Relaxed point defects in YMnW2O8 (P2)

Each is one defect in a periodic cell, named by the atoms that it adds and removes. Nearby atoms may have rearranged, and its site needn't be the most stable one. Unless it was free, the lattice is the bulk crystal's, which may come from another functional.

One O vacancy (Mn8O63W16Y8, net moment 30 μB), relaxed in r2SCAN+U:
95
Lattice="0 -11.2219 0 -9.9462 5.611 0.1548 0.6981 -16.8329 -10.287" pbc="T T T"
Mn -4.239 -21.445 -10.166
Mn -4.257 -15.836 -10.186
W -1.887 -24.294 -10.091
Y -9.222 -21.19 -10.093
W -1.895 -18.69 -10.09
Y -9.232 -15.576 -10.103
O -0.655 -23.071 -9.508
O -0.657 -17.463 -9.515
O -5.504 -23.183 -9.416
O -5.76 -20.271 -9.363
O -5.507 -17.58 -9.444
O -5.8 -14.669 -9.356
O -7.976 -19.281 -9.005
O -0.704 -20.064 -8.85
O -0.699 -14.446 -8.861
O -7.939 -13.674 -8.935
O -2.902 -19.036 -8.531
O -2.904 -13.412 -8.527
O -8.133 -16.361 -8.311
O -3.224 -16.166 -8.3
O -8.108 -10.79 -8.325
O -3.302 -21.772 -8.23
W -6.865 -15.09 -7.688
W -6.833 -9.498 -7.733
Mn -4.433 -17.855 -7.608
Mn -4.44 -12.212 -7.609
W -1.993 -20.712 -7.521
Y -9.374 -18.173 -7.533
W -1.999 -15.088 -7.543
Y -9.398 -12.529 -7.543
O -0.715 -16.343 -6.907
O -5.631 -16.158 -6.925
O -0.723 -10.753 -6.926
O -5.965 -13.376 -6.718
O -5.896 -7.862 -6.657
O -8.162 -14.431 -6.368
O -0.941 -19.279 -6.297
O -0.942 -13.644 -6.311
O -8.115 -8.827 -6.292
O -3.064 -14.659 -5.862
O -3.084 -9.06 -5.876
O -3.36 -17.571 -5.774
O -3.411 -11.949 -5.764
O -8.219 -11.848 -5.699
O -8.183 -6.231 -5.718
W -6.975 -13.063 -5.137
W -6.966 -7.482 -5.139
Mn -4.611 -15.845 -5.039
W -2.25 -13.059 -4.96
Mn -4.617 -10.197 -5.029
Y -9.555 -9.947 -4.971
Y -9.566 -4.36 -4.969
W -2.229 -7.451 -4.949
O -1.004 -17.452 -4.37
O -5.829 -11.932 -4.355
O -1.014 -11.834 -4.387
O -5.821 -6.363 -4.322
O -6.146 -14.65 -4.227
O -6.132 -9.069 -4.185
O -8.251 -8.026 -3.75
O -8.271 -2.427 -3.783
O -1.041 -14.424 -3.729
O -1.038 -8.831 -3.722
O -3.249 -13.403 -3.393
O -3.243 -7.799 -3.393
O -8.486 -10.734 -3.17
O -3.574 -10.543 -3.158
O -8.488 -5.121 -3.179
O -3.57 -4.93 -3.157
Mn -4.788 -12.216 -2.477
W -7.22 -9.475 -2.526
Mn -4.785 -6.615 -2.474
W -7.21 -3.86 -2.539
W -2.334 -9.474 -2.399
Y -9.752 -6.914 -2.395
W -2.335 -3.856 -2.407
Y -9.75 -1.305 -2.394
O -1.067 -10.737 -1.767
O -5.98 -10.552 -1.774
O -1.067 -5.122 -1.768
O -5.983 -4.931 -1.777
O -6.327 -2.178 -1.564
O -6.304 -7.8 -1.524
O -1.284 -8.036 -1.161
O -8.518 -3.22 -1.232
O -1.283 -2.43 -1.16
O -8.52 2.399 -1.215
O -3.403 -9.06 -0.721
O -3.393 -3.461 -0.712
O -3.729 -6.355 -0.613
O -8.549 -6.229 -0.571
O -3.728 -0.753 -0.623
O -8.546 -0.595 -0.59
W -7.34 -1.838 0.006
W -7.326 3.767 0.022
